Relaxed structures from a DFT study of a free-standing (110) film of 4 cation layers cut from tetragonal (P42/nmc) ZrO2; indexed on a 3.6 × 3.6 × 5.2 Å cell, in-plane lattice relaxed, with areas as cut, bare

They can include metastable forms, forms that only their symmetry keeps from distorting, and reference structures, such as a clean host or a free molecule. Many lattices were held, and may come from another functional. Learned potentials proposed many of the starting structures, and made any amorphous part.

A film (16 O and 8 Zr atoms), relaxed in r2SCAN+rVV10 with its symmetry held with the lattice free:
24
Lattice="5.0078 0 0 0 5.0733 0 0 0 23.8" pbc="T T F"
O 1.263 1.287 6.993
O 3.745 3.787 6.993
Zr 2.504 0 7.92
Zr 0 2.537 8.034
O 3.795 1.109 9.011
O 1.212 3.964 9.011
O 1.206 1.471 9.532
O 3.802 3.602 9.532
Zr 0 0 10.543
Zr 2.504 2.537 10.666
O 1.252 0.987 11.9
O 3.756 1.462 11.9
O 1.252 3.611 11.9
O 3.756 4.087 11.9
Zr 0 2.537 13.134
Zr 2.504 0 13.257
O 1.298 1.471 14.268
O 3.71 3.602 14.268
O 3.716 1.109 14.789
O 1.291 3.964 14.789
Zr 2.504 2.537 15.766
Zr 0 0 15.88
O 1.241 1.287 16.807
O 3.767 3.787 16.807
